Relaxed surfaces of V2InC (P63/mmc)

Miller indices refer to the conventional cell with roughly a = 3.0 Å, c = 13.4 Å. A slab's termination, or an adsorbate's site, needn't be the most stable one. Unless it was free, the lattice is the bulk crystal's, which may come from another functional.

A (10-10) slab (8 C, 8 In and 16 V atoms), relaxed in PBEsol:
32
Lattice="2.986 0 0 0 13.4339 0 0 0 25.7659" pbc="T T F"
In 1.493 3.358 7.223
V 0 1.158 8.411
V 0 5.559 8.411
C 1.493 0.001 8.955
C 1.493 6.715 8.955
V 0 7.667 9.892
V 0 12.484 9.892
In 0 3.358 10.017
In 1.493 10.075 10.262
V 1.493 1.072 10.787
V 1.493 5.645 10.787
C 0 0.015 11.626
C 0 6.702 11.626
V 1.493 7.765 12.437
V 1.493 12.386 12.437
In 1.493 3.358 12.683
In 0 10.075 13.083
V 0 1.048 13.329
V 0 5.669 13.329
C 1.493 6.732 14.14
C 1.493 13.419 14.14
V 0 7.789 14.979
V 0 12.362 14.979
In 0 3.358 15.504
In 1.493 10.075 15.749
V 1.493 0.95 15.874
V 1.493 5.767 15.874
C 0 6.718 16.811
C 0 13.432 16.811
V 1.493 7.875 17.355
V 1.493 12.276 17.355
In 0 10.075 18.543

A (10-12) slab (10 C, 10 In and 20 V atoms), relaxed in PBEsol:
40
Lattice="2.986 0 0 0 14.3951 0 0 0 26.5737" pbc="T T F"
V 0 4.512 7.597
In 0 1.732 7.721
V 1.493 13.733 8.291
C 1.493 5.424 8.419
C 0 12.46 8.419
In 0 8.843 8.56
V 1.493 11.254 8.983
V 0 5.955 9.64
V 1.493 3.705 9.669
In 1.493 1.019 10.443
V 0 12.894 10.498
C 0 4.385 10.871
C 1.493 11.603 10.931
In 1.493 7.894 11.113
V 0 10.32 11.325
V 1.493 5.062 12.045
V 0 2.814 12.118
In 0 0.036 12.936
V 1.493 11.977 12.885
C 1.493 3.481 13.287
C 0 10.679 13.287
In 0 6.926 13.638
V 1.493 9.381 13.689
V 1.493 1.9 14.528
V 0 4.148 14.456
V 0 11.038 15.249
In 1.493 13.464 15.461
C 1.493 9.754 15.643
C 0 2.578 15.703
In 1.493 5.943 16.13
V 0 8.463 16.076
V 0 1.007 16.934
V 1.493 3.257 16.905
V 1.493 10.103 17.591
In 0 12.514 18.014
C 1.493 1.538 18.155
C 0 8.898 18.155
V 1.493 7.625 18.282
In 0 5.23 18.852
V 0 2.45 18.977

A (0001) slab (2 C, 2 In and 4 V atoms), relaxed in PBEsol with the first 3 atoms held:
8
Lattice="2.986 0 0 -1.493 2.586 0 0 0 25.6814" pbc="T T F"
C 0 0 10.638
V 0 1.724 11.684
In 1.493 0.862 13.997
In 0 1.724 7.229
V 1.493 0.862 9.591
V 0 1.724 16.313
C 0 0 17.38
V 1.493 0.862 18.365

A (0001) slab (4 C, 4 In and 8 V atoms), relaxed in PBEsol:
16
Lattice="2.986 0 0 0 5.172 0 0 0 27.9939" pbc="T T F"
In 1.493 3.636 7.303
V 1.493 0.983 9.598
V 0 3.523 9.63
C 0 0.104 10.6
C 1.493 2.675 10.671
V 0 1.801 11.697
V 1.493 4.418 11.678
In 1.493 0.959 14.008
In 0 3.545 13.986
V 0 1.832 16.316
V 1.493 4.387 16.297
C 0 0.089 17.323
C 1.493 2.69 17.394
V 1.493 0.937 18.364
V 0 3.569 18.396
In 0 1.05 20.69

A (20-23) slab (18 C, 18 In and 36 V atoms), relaxed in PBEsol with the first 26 atoms held:
72
Lattice="2.986 0 0 1.493 27.9654 0 0 0 26.962" pbc="T T F"
C 2.986 25.813 11.504
V 1.493 5.784 12.001
In 2.986 15.177 12.022
V 1.493 24.569 12.042
C 1.493 18.643 12.125
V 2.986 3.535 12.249
V 1.493 12.716 12.208
In 2.986 22.108 12.229
C 2.986 11.472 12.746
V 2.986 19.408 13.243
In 2.986 0.835 13.264
V 1.493 10.228 13.284
C 1.493 4.301 13.367
In 2.986 7.767 13.471
V 1.493 17.159 13.491
V 2.986 26.34 13.45
C 1.493 25.096 13.988
V 2.986 5.067 14.486
In 1.493 14.459 14.506
V 2.986 23.852 14.526
C 2.986 17.925 14.61
V 1.493 2.818 14.733
V 2.986 11.999 14.693
In 1.493 21.391 14.713
C 1.493 10.754 15.231
V 1.493 18.691 15.728
V 2.986 4.837 7.644
In 2.986 2.085 7.936
C 1.493 5.844 8.389
V 2.986 27.701 8.711
V 1.493 18.485 8.904
C 1.493 26.439 8.942
In 1.493 15.719 9.246
In 1.493 22.834 9.535
V 2.986 6.444 9.582
C 2.986 19.484 9.626
V 2.986 25.286 9.606
V 1.493 4.219 9.739
V 2.986 13.376 9.952
C 1.493 12.117 10.176
In 1.493 1.604 10.708
In 1.493 8.561 10.73
V 2.986 10.969 10.843
V 1.493 20.115 10.793
C 2.986 4.987 10.901
V 2.986 17.84 10.983
V 1.493 27.058 10.975
C 2.986 3.595 15.846
V 2.986 9.512 15.766
In 1.493 0.09 15.885
V 1.493 25.626 15.92
In 1.493 6.994 16.021
V 2.986 16.472 16.005
C 2.986 24.393 16.447
V 1.493 4.374 16.988
V 1.493 23.142 16.976
V 1.493 11.278 17.133
V 2.986 2.135 17.207
In 2.986 13.741 17.2
C 1.493 17.136 17.164
In 2.986 20.671 17.191
C 2.986 10.124 17.798
V 1.493 8.861 18.024
V 2.986 18.074 18.028
C 1.493 2.768 18.377
V 2.986 24.849 18.376
In 1.493 27.304 18.524
In 2.986 6.507 18.78
C 1.493 23.683 19.033
V 2.986 3.743 19.125
V 2.986 22.42 19.255
In 1.493 19.919 19.81

A (10-11) slab (10 C, 10 In and 20 V atoms), relaxed in PBEsol with the first 17 atoms held:
40
Lattice="2.986 0 0 1.493 13.6805 0 0 0 28.0894" pbc="T T F"
V 1.493 13.404 11.484
V 1.493 6.482 11.908
C 2.986 12.214 12.133
V 2.986 4.265 12.359
V 1.493 11.024 12.782
In 2.986 8.59 13.191
C 1.493 5.129 13.403
In 2.986 1.669 13.615
V 2.986 12.915 14.024
V 2.986 5.994 14.447
C 1.493 11.725 14.673
V 1.493 3.776 14.898
V 2.986 10.535 15.321
In 1.493 8.101 15.731
C 2.986 4.641 15.942
In 1.493 1.18 16.154
V 1.493 12.427 16.563
V 2.986 5.155 7.648
In 2.986 2.443 8.185
C 1.493 6.219 8.304
V 1.493 0.179 9.171
V 2.986 6.922 9.441
C 1.493 12.628 9.51
V 1.493 4.723 9.798
V 2.986 11.546 10.282
In 1.493 9.138 10.379
C 2.986 5.588 10.885
In 1.493 2.208 10.997
V 1.493 5.515 16.959
C 2.986 11.248 17.187
V 2.986 3.326 17.459
V 1.493 10.052 17.828
In 2.986 7.612 18.261
C 1.493 4.097 18.547
In 2.986 0.683 18.906
V 2.986 11.888 19.065
V 2.986 5.105 19.324
C 1.493 10.788 19.825
V 2.986 9.547 20.159
In 1.493 7.103 20.935

A (10-13) slab (10 C, 10 In and 20 V atoms), relaxed in PBEsol with the first 15 atoms held:
40
Lattice="2.986 0 0 1.493 15.5131 0 0 0 26.1302" pbc="T T F"
In 1.493 6.57 11.722
V 2.986 11.677 11.685
V 2.986 1.462 11.759
C 1.493 10.34 11.909
V 1.493 3.705 12.058
V 2.986 9.003 12.132
In 1.493 14.111 12.095
C 1.493 1.937 13.028
V 1.493 10.384 13.925
V 1.493 0.169 13.998
In 2.986 5.276 13.961
C 2.986 9.047 14.148
V 2.986 2.412 14.298
In 2.986 12.817 14.335
V 1.493 7.71 14.371
V 2.986 3.523 7.787
C 1.493 4.529 8.551
In 2.986 7.908 9.289
In 2.986 15.37 9.549
V 1.493 2.682 9.558
C 2.986 11.58 9.561
V 1.493 12.861 9.662
V 2.986 4.947 9.825
V 1.493 10.297 9.934
C 2.986 3.213 10.828
C 2.986 0.656 15.259
In 1.493 3.902 16.248
V 2.986 9.102 16.15
V 1.493 14.411 16.197
C 1.493 7.772 16.355
V 1.493 1.125 16.562
V 2.986 6.419 16.574
In 1.493 11.52 16.771
C 2.986 14.721 17.491
V 1.493 7.774 18.325
V 1.493 15.484 18.453
V 1.493 5.215 18.629
C 2.986 6.487 18.696
In 2.986 2.745 18.81
In 2.986 10.067 19.062

A (1 0 -1 11) slab (20 C, 20 In and 40 V atoms), relaxed in PBEsol with the first 40 atoms held:
80
Lattice="2.986 0 0 1.493 31.4585 0 0 0 28.6655" pbc="T T F"
In 1.493 24.849 11.697
C 2.986 1.06 11.789
In 2.986 8.73 11.881
V 1.493 13.615 12.132
C 1.493 15.62 12.341
V 1.493 28.954 12.316
V 1.493 2.286 12.367
V 1.493 17.626 12.551
In 2.986 22.51 12.802
C 2.986 30.18 12.894
In 1.493 6.392 12.986
V 2.986 11.276 13.236
C 2.986 13.282 13.446
V 2.986 26.616 13.42
V 1.493 31.406 13.471
V 2.986 15.287 13.655
In 1.493 20.172 13.906
C 1.493 27.842 13.998
In 2.986 4.053 14.09
V 1.493 8.938 14.34
V 1.493 24.277 14.524
C 1.493 10.943 14.55
V 2.986 29.068 14.576
V 1.493 12.949 14.76
In 2.986 17.834 15.01
C 2.986 25.504 15.102
In 1.493 1.715 15.194
V 2.986 6.6 15.445
V 2.986 21.939 15.629
C 2.986 8.605 15.654
V 1.493 26.73 15.68
V 2.986 10.611 15.864
In 1.493 15.495 16.114
C 1.493 23.165 16.207
In 1.493 30.835 16.299
V 1.493 4.261 16.549
V 1.493 19.601 16.733
C 1.493 6.267 16.759
V 2.986 24.391 16.784
V 1.493 8.272 16.968
In 2.986 3.542 6.853
V 2.986 6.682 8.026
In 1.493 0.881 8.066
C 1.493 7.967 8.336
In 1.493 16.01 8.323
V 1.493 4.435 9.036
V 2.986 8.967 9.156
In 1.493 29.771 9.33
In 2.986 13.614 9.595
C 2.986 5.637 9.663
V 1.493 18.225 9.996
V 2.986 2.14 10.106
V 1.493 6.897 10.188
C 1.493 20.069 10.196
In 1.493 11.102 10.5
In 2.986 27.277 10.526
C 1.493 3.362 10.695
V 2.986 15.958 11.062
C 2.986 17.969 11.248
V 2.986 31.293 11.211
V 2.986 4.574 11.307
V 2.986 19.985 11.36
C 2.986 20.892 17.302
In 2.986 12.934 17.382
In 2.986 28.36 17.488
V 2.986 1.97 17.62
V 2.986 17.483 17.704
C 2.986 3.972 17.878
V 1.493 22.091 17.861
V 2.986 5.944 18.033
C 1.493 18.468 18.54
In 1.493 25.843 18.738
V 2.986 31.101 18.702
C 1.493 1.648 18.941
V 2.986 19.754 18.872
V 1.493 3.62 19.134
V 1.493 28.876 19.886
C 1.493 30.849 20.022
V 2.986 1.329 20.185
V 2.986 30.187 21.157

A (10-13) slab (20 C, 20 In and 40 V atoms), relaxed in PBEsol:
80
Lattice="5.9721 0 0 1.493 15.5131 0 0 0 25.757" pbc="T T F"
C 5.973 5.673 7.499
In 1.492 9.225 7.931
In 4.478 9.221 7.929
In 5.97 1.154 8.235
In 2.985 1.165 8.28
C 1.494 12.87 8.338
C 4.476 12.873 8.335
V 5.975 4.009 8.352
V 2.985 4.058 8.366
V 2.983 14.154 8.417
V 5.974 14.152 8.417
V 1.469 6.201 8.554
V 4.505 6.2 8.554
V 2.987 11.588 8.703
V 5.97 11.594 8.701
C 1.487 4.494 9.547
C 4.486 4.492 9.544
In 2.987 7.926 10.31
In 5.972 7.912 10.312
V 1.498 2.738 10.488
V 4.474 2.737 10.488
V 1.494 12.962 10.462
V 4.478 12.965 10.46
C 2.986 11.617 10.684
C 5.972 11.619 10.68
V 2.987 4.997 10.795
V 5.971 4.987 10.803
In 2.984 15.472 10.797
In 5.974 15.471 10.797
V 1.493 10.287 10.88
V 4.479 10.287 10.88
C 2.986 3.222 11.755
C 5.972 3.212 11.751
V 2.986 1.465 12.74
V 5.973 1.463 12.74
In 1.494 6.578 12.661
In 4.478 6.578 12.663
V 2.986 11.684 12.674
V 5.972 11.683 12.669
C 1.493 10.34 12.878
C 4.479 10.34 12.878
V 1.492 3.704 13.017
V 4.479 3.702 13.017
V 2.986 8.997 13.088
V 5.972 8.997 13.083
In 1.492 14.102 13.096
In 4.48 14.102 13.094
C 4.479 1.945 14.002
C 1.493 1.955 14.005
V 1.493 10.394 14.877
V 4.479 10.393 14.877
V 1.494 0.18 14.954
V 4.478 0.171 14.962
In 2.984 5.21 14.96
In 5.974 5.208 14.96
C 2.987 9.061 15.077
C 5.972 9.063 15.073
V 2.991 2.431 15.269
V 5.967 2.43 15.269
V 1.492 7.719 15.295
V 4.481 7.715 15.297
In 2.986 12.769 15.445
In 5.971 12.754 15.447
C 2.979 0.675 16.213
C 5.978 0.673 16.21
V 2.988 9.086 17.056
V 5.971 9.092 17.054
V 1.517 14.48 17.203
V 4.453 14.48 17.203
V 2.985 6.528 17.34
V 5.975 6.527 17.34
V 4.48 1.109 17.391
V 1.491 1.158 17.405
C 1.492 7.811 17.419
C 4.482 7.807 17.422
In 1.495 4.013 17.522
In 4.48 4.002 17.477
In 1.494 11.456 17.826
In 4.48 11.46 17.828
C 2.986 15.007 18.258

A (10-17) slab (28 C, 28 In and 56 V atoms), relaxed in PBEsol:
112
Lattice="2.986 0 0 0 45.0843 0 0 0 25.3478" pbc="T T F"
C 0 3.634 7.294
V 0 1.803 7.57
In 0 9.363 7.574
V 1.493 24.817 7.579
In 1.493 31.876 7.587
V 1.493 35.333 7.948
In 1.493 42.571 7.881
V 0 12.793 7.965
C 1.493 14.118 7.993
In 0 20.029 7.96
C 0 36.656 7.98
V 1.493 3.847 8.448
V 0 15.272 8.576
V 0 26.344 8.575
V 1.493 37.815 8.562
C 1.493 1.892 8.826
C 0 24.402 8.83
V 0 22.478 9.118
V 1.493 44.992 9.094
In 1.493 6.938 9.152
In 0 29.447 9.157
V 1.493 10.845 9.402
In 1.493 17.676 9.401
V 0 33.384 9.393
In 0 40.216 9.384
C 0 12.126 9.798
C 1.493 34.669 9.78
V 1.493 13.463 10.027
V 0 36.003 10.013
V 0 1.84 10.184
V 1.493 24.397 10.178
C 1.493 22.374 10.404
C 0 44.907 10.398
V 1.493 20.362 10.599
V 0 42.899 10.578
In 0 4.741 10.797
V 0 8.774 10.826
In 1.493 27.271 10.835
V 1.493 31.323 10.828
C 1.493 10.064 11.224
C 0 32.611 11.222
In 0 15.607 11.285
In 1.493 38.153 11.271
V 0 11.363 11.61
V 1.493 33.912 11.593
V 0 22.31 11.741
V 1.493 44.857 11.738
C 1.493 42.865 11.934
C 0 20.32 11.955
V 1.493 40.871 12.029
V 0 18.325 12.05
V 1.493 6.718 12.277
V 0 29.256 12.274
In 1.493 2.578 12.473
In 0 25.11 12.484
C 0 8.006 12.674
C 1.493 30.548 12.674
In 1.493 13.434 12.875
In 0 35.986 12.863
V 1.493 9.294 13.071
V 0 31.84 13.074
V 1.493 20.226 13.319
V 0 42.771 13.298
C 1.493 18.231 13.414
C 0 40.776 13.393
V 1.493 16.239 13.61
V 0 38.786 13.607
V 0 4.649 13.738
V 1.493 27.184 13.755
In 0 0.405 14.063
C 1.493 5.947 14.124
In 1.493 22.943 14.077
C 0 28.485 14.126
V 0 7.238 14.521
V 1.493 29.773 14.519
In 1.493 33.825 14.513
In 0 11.27 14.551
V 1.493 40.734 14.749
V 0 18.197 14.77
C 1.493 38.722 14.944
C 0 16.189 14.95
V 0 14.171 15.164
V 1.493 36.699 15.17
V 1.493 2.549 15.32
V 0 25.093 15.335
C 0 3.885 15.549
C 1.493 26.427 15.568
V 1.493 5.167 15.946
In 1.493 43.42 15.947
In 0 20.88 15.964
V 0 27.712 15.955
In 1.493 9.074 16.196
In 0 31.649 16.19
V 0 38.618 16.23
V 1.493 16.104 16.254
C 1.493 14.12 16.521
C 0 36.694 16.518
V 0 0.74 16.772
V 1.493 23.281 16.786
V 0 34.752 16.772
V 1.493 12.165 16.9
C 1.493 1.894 17.354
V 0 3.218 17.383
C 0 24.44 17.367
V 1.493 25.763 17.4
In 0 41.067 17.387
In 1.493 18.525 17.466
In 0 6.649 17.774
V 0 14.209 17.778
In 1.493 29.22 17.761
V 1.493 36.279 17.769
C 0 12.378 18.054

A (10-14) slab (10 C, 10 In and 20 V atoms), relaxed in PBEsol with the first 15 atoms held:
40
Lattice="2.986 0 0 0 16.9549 0 0 0 25.4878" pbc="T T F"
V 1.493 15.663 10.74
V 0 0.892 11.333
In 0 3.776 11.378
V 1.493 8.843 12.016
V 1.493 6.134 12.106
C 0 7.489 12.061
C 0 15.966 12.061
In 0 11.202 12.744
V 0 14.086 12.789
In 1.493 2.198 13.427
V 1.493 16.269 13.382
C 1.493 5.911 14.11
V 0 7.266 14.065
C 1.493 14.389 14.11
V 0 4.556 14.155
In 0 7.187 7.071
C 0 10.696 7.899
V 1.493 9.365 8.089
V 1.493 11.949 8.133
In 0 14.474 8.346
V 0 0.483 8.743
In 1.493 5.342 9.106
V 1.493 2.343 9.305
C 1.493 0.544 10.049
C 1.493 9.057 10.041
V 0 10.428 10.006
V 0 7.711 10.066
In 1.493 12.87 10.671
V 1.493 12.509 14.807
In 1.493 9.559 14.927
V 0 14.708 15.382
In 0 0.589 15.781
V 1.493 3.103 16.005
V 1.493 5.684 16.076
C 0 12.835 16.124
C 0 4.362 16.267
V 0 11.037 16.991
In 0 7.923 17.112
V 1.493 13.244 17.313
C 1.493 11.545 18.048
